Relaxed structures from a DFT study of S substituting for Cu at the coincidence interface of Al-terminated θ-CuAl2(001) with Ti(0001)

They can include metastable forms and reference structures, such as a clean host or a free molecule. Learned potentials proposed many of the starting structures, and made any amorphous part.

A slab (Al60Cu29STi60, net moment 6.6 μB), relaxed in r2SCAN with the first 33 atoms held:
150
Lattice="6.0007 6.0007 0 -12.0015 6.0007 0 0 0 32.61" pbc="T T F"
Ti -7.492 8.605 13.248
Ti 0.922 6.165 13.272
Ti -0.301 1.353 13.446
Ti -3.84 4.972 13.382
Ti 3.599 5.186 13.503
Ti -0.138 8.637 13.491
Ti -2.746 9.723 13.536
Ti -0.957 4.064 13.693
Ti -9.323 6.45 13.74
Ti -4.796 7.582 13.754
Ti 1.766 3.114 14.02
Ti -6.548 5.341 14.112
Ti -2.065 6.854 14.126
Ti -3.009 1.9 14.181
Ti -5.499 10.45 14.173
Cu -2.578 4.207 15.581
Cu 0.561 7.338 15.555
Cu -8.02 9.751 15.587
Al -4.906 3.702 15.719
Cu -11.01 6.674 15.705
Al -6.831 7.6 15.739
Al 1.985 5.353 15.826
Al -0.518 2.738 15.978
Al -9.131 5.097 15.972
Al 4.624 6.164 15.962
Al -4.099 6.186 16.127
Cu -3.94 8.69 16.074
Al -1.425 8.85 16.081
Al -0.828 5.589 16.41
Cu -6.556 5.29 16.787
Al -9.556 8.259 16.788
Al -5.887 10.033 16.922
Al -3.26 1.994 16.977
Ti -2.149 5.583 6.498
Ti -7.035 4.197 6.624
Ti 2.476 6.78 6.649
Ti 1.298 1.8 6.703
Ti 0.706 4.709 6.695
Ti 5.41 5.877 6.682
Ti -7.883 7.081 6.691
Ti -3.024 8.3 6.706
Ti -5.912 8.976 6.737
Ti -3.987 3.597 6.79
Ti -1.342 2.506 7.04
Ti -9.728 4.929 7.022
Ti 3.45 3.722 7.109
Ti -0.163 7.314 7.095
Ti -4.89 6.174 7.161
Ti -5.763 3.296 8.896
Ti -1.036 4.471 8.864
Ti 3.782 5.667 8.859
Ti -6.856 5.791 8.934
Ti -5.669 10.605 8.95
Ti -3.254 2.195 9.022
Ti 1.502 3.341 8.954
Ti -9.432 6.827 8.951
Ti -2.108 6.993 8.965
Ti -4.588 8.093 8.999
Ti 1.14 6.019 9.185
Ti -2.456 9.676 9.192
Ti -0.115 1.258 9.265
Ti -3.657 4.854 9.349
Ti -7.256 8.429 9.251
Ti 3.293 3.898 11.037
Ti -0.283 7.498 10.978
Ti -1.501 2.716 11.233
Ti -9.888 5.05 11.232
Ti -5.096 6.323 11.203
Ti -6.715 4.166 11.437
Ti 2.922 6.586 11.381
Ti 0.681 4.221 11.47
Ti -1.818 5.381 11.461
Ti -7.74 6.628 11.469
Ti -10.268 7.713 11.486
Ti -5.464 8.985 11.487
Ti -6.549 11.444 11.508
Ti -4.184 3.031 11.553
Ti -2.935 7.879 11.587
Cu 3.39 4.494 17.82
Cu -5.537 7.426 17.817
Cu 0.258 1.404 17.884
Cu -2.717 4.449 17.911
Cu 0.329 7.373 17.909
Cu -2.443 10.132 17.981
Al -9.61 6.302 18.858
Al -7.69 8.326 18.941
Al -1.658 2.414 19.138
Al -4.698 3.405 19.126
Al 1.286 3.478 19.067
Al -3.662 6.412 19.101
Al -4.551 9.363 19.103
Al -6.596 5.382 19.228
Al -0.655 5.384 19.178
Al 2.381 6.414 19.167
Al -1.678 8.231 19.245
Al -6.551 11.33 19.163
Cu 0.383 1.383 20.244
Cu 3.37 4.38 20.237
Cu -8.643 4.399 20.326
Cu -2.676 4.397 20.308
Cu -5.674 7.446 20.26
Cu 0.373 7.39 20.342
Al -9.615 8.367 21.433
Al -3.61 2.35 21.526
Al -6.599 3.429 21.541
Al -0.597 3.456 21.49
Al -10.675 5.36 21.459
Al -4.728 5.374 21.487
Al 1.295 5.357 21.516
Al -1.688 6.449 21.54
Al 4.309 6.448 21.471
Al -7.729 6.478 21.48
Al -3.608 8.341 21.527
Al -6.616 9.457 21.456
Cu 0.358 1.382 22.636
Cu -8.66 4.403 22.711
Cu -2.667 4.413 22.703
Cu 3.35 4.41 22.666
Cu -5.682 7.434 22.662
Cu 0.349 7.402 22.819
Al -1.66 2.384 23.829
Al 1.309 3.421 23.807
Al -6.616 5.396 23.833
Al -3.665 6.437 23.848
Al -9.617 6.465 23.84
Al 2.416 6.476 23.834
Al -7.713 8.366 23.839
Al -6.618 11.373 23.849
Al -4.725 3.464 23.85
Al -0.598 5.35 23.853
Al -1.719 8.327 23.867
Al -4.705 9.447 23.878
Cu 0.336 1.413 25.123
Cu 3.317 4.426 25.145
Cu -8.642 4.389 25.171
Cu -2.667 4.405 25.159
Cu -5.666 7.412 25.151
Al -3.603 2.324 26.105
Al -6.533 3.453 26.1
Al -0.572 3.499 26.105
Al -4.749 5.326 26.124
Al 1.223 5.357 26.083
Al -7.758 6.497 26.095
Al -1.72 6.47 26.13
Al 4.24 6.52 26.087
Al -9.599 8.347 26.104
Al -3.558 8.285 26.115
Al -6.596 9.516 26.099
Al -4.73 11.329 26.103
S 0.353 7.398 27.167
